Relaxed structures: Be2YN2Br

One point defect at a time was put into Be2YN2Br: N vacancy; Y vacancy. The perfect cell has 24 atoms. Its lattice was held, and the atoms relaxed.

Be2YN2Br (P-6m2), relaxed in r2SCAN (VASP):
{"group": "P-6m2", "cell": {"a": 3.154, "c": 8.717}, "sites": [["Be", "2g", 0, 0, 0.2472], ["Br", "1a", 0, 0, 0], ["N", "2h", "1/3", "2/3", 0.3236], ["Y", "1f", "2/3", "1/3", 0.5]]}

A neutral N vacancy in Be2YN2Br (P-6m2), 24-atom cell, relaxed in r2SCAN (VASP):
{"group": "P3m1", "cell": {"a": 6.308, "c": 8.717}, "sites": [["Be", "1b", "1/3", "2/3", 0.2411], ["Be", "1b", "1/3", "2/3", 0.7429], ["Be", "3d", 0.3163, 0.1582, 0.7543], ["Be", "3d", 0.4103, 0.2052, 0.244], ["Br", "1b", "1/3", "2/3", 0.9993], ["Br", "3d", 0.329, 0.1645, 0.0044], ["N", "1a", 0, 0, 0.686], ["N", "3d", 0.0046, 0.5023, 0.6778], ["N", "3d", 0.5064, 0.0127, 0.3203], ["Y", "1c", "2/3", "1/3", 0.5251], ["Y", "3d", 0.1681, 0.3361, 0.4939]]}

A neutral N vacancy in Be2YN2Br (P-6m2), 24-atom cell, relaxed in PBE (VASP):
{"group": "P3m1", "cell": {"a": 6.281, "c": 8.798}, "sites": [["Be", "1b", "1/3", "2/3", 0.245], ["Be", "1b", "1/3", "2/3", 0.7394], ["Be", "3d", 0.3187, 0.1594, 0.7501], ["Be", "3d", 0.4132, 0.2066, 0.2456], ["Br", "1b", "1/3", "2/3", 0.0005], ["Br", "3d", 0.329, 0.1645, 0.0053], ["N", "1a", 0, 0, 0.688], ["N", "3d", 0.0031, 0.5016, 0.6795], ["N", "3d", 0.5047, 0.0093, 0.32], ["Y", "1c", "2/3", "1/3", 0.5234], ["Y", "3d", 0.1684, 0.3367, 0.4936]]}

A neutral Y vacancy in Be2YN2Br (P-6m2), 24-atom cell, relaxed in r2SCAN (VASP):
{"group": "P-6m2", "cell": {"a": 6.308, "c": 8.717}, "sites": [["Be", "2i", "2/3", "1/3", 0.2539], ["Be", "6n", 0.1437, 0.2874, 0.2706], ["Br", "1e", "2/3", "1/3", 0], ["Br", "3j", 0.1691, 0.3382, 0], ["N", "2h", "1/3", "2/3", 0.3341], ["N", "6n", 0.3367, 0.1684, 0.3164], ["Y", "3k", 0.5001, 0.0001, 0.5]]}

A neutral Y vacancy in Be2YN2Br (P-6m2), 24-atom cell, relaxed in PBE (VASP):
{"group": "P-6m2", "cell": {"a": 6.281, "c": 8.798}, "sites": [["Be", "2i", "2/3", "1/3", 0.2569], ["Be", "6n", 0.1469, 0.2938, 0.272], ["Br", "1e", "2/3", "1/3", 0], ["Br", "3j", 0.1686, 0.3371, 0], ["N", "2h", "1/3", "2/3", 0.3317], ["N", "6n", 0.3376, 0.1688, 0.3166], ["Y", "3k", 0, 0.5, 0.5]]}
